Relaxed crystal structures

AuAs4 (P21/c), relaxed in r2SCAN:
{"group": "P2_1/c", "cell": {"a": 5.444, "b": 5.475, "c": 7.64, "beta": 97.19}, "sites": [["Au", "2a", 0, 0, 0], ["As", "4e", 0.2211, 0.2009, 0.7527], ["As", "4e", 0.3878, 0.6383, 0.0884]]}

As2Te3 (R-3m), relaxed in r2SCAN:
{"group": "R-3m", "cell": {"a": 4.063, "c": 31.002}, "sites": [["As", "6c", 0, 0, 0.3932], ["Te", "3a", 0, 0, 0], ["Te", "6c", 0, 0, 0.2224]]}

Ni4As3Te2 (R3m), relaxed in r2SCAN:
{"group": "R3m", "cell": {"a": 3.663, "c": 41.175}, "sites": [["Ni", "3a", 0, 0, 0.031], ["Ni", "3a", 0, 0, 0.9705], ["Ni", "3a", 0, 0, 0.0909], ["Ni", "3a", 0, 0, 0.9106], ["As", "3a", 0, 0, 0.3341], ["As", "3a", 0, 0, 0.7277], ["As", "3a", 0, 0, 0.6073], ["Te", "3a", 0, 0, 0.4578], ["Te", "3a", 0, 0, 0.2105]]}

Ni4Tl2As3 (R3m), relaxed in r2SCAN:
{"group": "R3m", "cell": {"a": 3.564, "c": 41.51}, "sites": [["Ni", "3a", 0, 0, 0.0302], ["Ni", "3a", 0, 0, 0.9702], ["Ni", "3a", 0, 0, 0.0899], ["Ni", "3a", 0, 0, 0.9108], ["As", "3a", 0, 0, 0.3334], ["As", "3a", 0, 0, 0.7295], ["As", "3a", 0, 0, 0.604], ["Tl", "3a", 0, 0, 0.4679], ["Tl", "3a", 0, 0, 0.1981]]}

Pd4As3Te2 (R3m), relaxed in r2SCAN:
{"group": "R3m", "cell": {"a": 3.854, "c": 43.094}, "sites": [["Pd", "3a", 0, 0, 0.0322], ["Pd", "3a", 0, 0, 0.9674], ["Pd", "3a", 0, 0, 0.0961], ["Pd", "3a", 0, 0, 0.9035], ["As", "3a", 0, 0, 0.3333], ["As", "3a", 0, 0, 0.7311], ["As", "3a", 0, 0, 0.602], ["Te", "3a", 0, 0, 0.4636], ["Te", "3a", 0, 0, 0.2031]]}

Zr4As3Te2 (P-3m1), relaxed in PBEsol:
{"group": "P-3m1", "cell": {"a": 3.839, "c": 15.959}, "sites": [["As", "1a", 0, 0, 0], ["Zr", "2d", "1/3", "2/3", 0.0992], ["As", "2d", "1/3", "2/3", 0.8055], ["Zr", "2c", 0, 0, 0.2887], ["Te", "2d", "1/3", "2/3", 0.4051]]}

Rh4As3Te2 (R3m), relaxed in r2SCAN:
{"group": "R3m", "cell": {"a": 3.729, "c": 44.191}, "sites": [["Rh", "3a", 0, 0, 0.0318], ["Rh", "3a", 0, 0, 0.9708], ["Rh", "3a", 0, 0, 0.0927], ["Rh", "3a", 0, 0, 0.9099], ["As", "3a", 0, 0, 0.3347], ["As", "3a", 0, 0, 0.7305], ["As", "3a", 0, 0, 0.6056], ["Te", "3a", 0, 0, 0.4611], ["Te", "3a", 0, 0, 0.2083]]}

Co2Ni2As3Te2 (R3m), relaxed in r2SCAN:
{"group": "R3m", "cell": {"a": 3.626, "c": 41.562}, "sites": [["Ni", "3a", 0, 0, 0.03], ["Ni", "3a", 0, 0, 0.971], ["Co", "3a", 0, 0, 0.089], ["Co", "3a", 0, 0, 0.912], ["As", "3a", 0, 0, 0.3338], ["As", "3a", 0, 0, 0.7286], ["As", "3a", 0, 0, 0.6057], ["Te", "3a", 0, 0, 0.4566], ["Te", "3a", 0, 0, 0.2111]]}

Ni4As3Se2 (R3m), relaxed in PBEsol:
{"group": "R3m", "cell": {"a": 3.582, "c": 37.31}, "sites": [["Ni", "3a", 0, 0, 0.033], ["Ni", "3a", 0, 0, 0.9663], ["Ni", "3a", 0, 0, 0.0996], ["Ni", "3a", 0, 0, 0.8997], ["As", "3a", 0, 0, 0.3329], ["As", "3a", 0, 0, 0.7333], ["As", "3a", 0, 0, 0.5992], ["Se", "3a", 0, 0, 0.4637], ["Se", "3a", 0, 0, 0.2024]]}

Ni3RhAs3Te2 (R3m), relaxed in r2SCAN:
{"group": "R3m", "cell": {"a": 3.665, "c": 42.393}, "sites": [["Ni", "3a", 0, 0, 0.0294], ["Ni", "3a", 0, 0, 0.9707], ["Rh", "3a", 0, 0, 0.0903], ["Ni", "3a", 0, 0, 0.9124], ["As", "3a", 0, 0, 0.3338], ["As", "3a", 0, 0, 0.7262], ["As", "3a", 0, 0, 0.6083], ["Te", "3a", 0, 0, 0.4616], ["Te", "3a", 0, 0, 0.2133]]}

Ni2Pd2As3Te2 (R3m), relaxed in r2SCAN:
{"group": "R3m", "cell": {"a": 3.715, "c": 43.313}, "sites": [["Ni", "3a", 0, 0, 0.0289], ["Ni", "3a", 0, 0, 0.9716], ["Pd", "3a", 0, 0, 0.0896], ["Pd", "3a", 0, 0, 0.9108], ["As", "3a", 0, 0, 0.3336], ["As", "3a", 0, 0, 0.7223], ["As", "3a", 0, 0, 0.6117], ["Te", "3a", 0, 0, 0.4601], ["Te", "3a", 0, 0, 0.2072]]}
